Relaxed structures: Cu3Sn with Ag on 6 of 30 Cu sites and Zn on 1 of 10 Sn sites

The cell and atoms relaxed within their starting symmetry. The learned potential PET-MAD chose the sites of any additives.

The crystal (Ag6Cu24Sn9Zn), relaxed in r2SCAN:
{"group": "Amm2", "cell": {"a": 4.328, "b": 5.61, "c": 49.018}, "sites": [["Ag", "2a", 0, 0, 0.8803], ["Ag", "2b", 0.5, 0, 0.3363], ["Ag", "4d", 0, 0.246, 0.813], ["Ag", "4e", 0.5, 0.2472, 0.7777], ["Cu", "2a", 0, 0, 0.5698], ["Cu", "2a", 0, 0, 0.6608], ["Cu", "2a", 0, 0, 0.7569], ["Cu", "2a", 0, 0, 0.9755], ["Cu", "2b", 0.5, 0, 0.0346], ["Cu", "2b", 0.5, 0, 0.1269], ["Cu", "2b", 0.5, 0, 0.2158], ["Cu", "2b", 0.5, 0, 0.4397], ["Cu", "4d", 0, 0.2293, 0.6149], ["Cu", "4d", 0, 0.2298, 0.0206], ["Cu", "4d", 0, 0.2342, 0.4258], ["Cu", "4d", 0, 0.2479, 0.7062], ["Cu", "4e", 0.5, 0.2304, 0.9896], ["Cu", "4e", 0.5, 0.2355, 0.6735], ["Cu", "4e", 0.5, 0.2357, 0.3942], ["Cu", "4e", 0.5, 0.2365, 0.5849], ["Sn", "2a", 0, 0, 0.0701], ["Sn", "2a", 0, 0, 0.16], ["Sn", "2a", 0, 0, 0.2536], ["Sn", "2a", 0, 0, 0.3751], ["Sn", "2a", 0, 0, 0.4741], ["Sn", "2b", 0.5, 0, 0.5362], ["Sn", "2b", 0.5, 0, 0.7226], ["Sn", "2b", 0.5, 0, 0.8409], ["Sn", "2b", 0.5, 0, 0.9404], ["Zn", "2b", 0.5, 0, 0.6292]]}
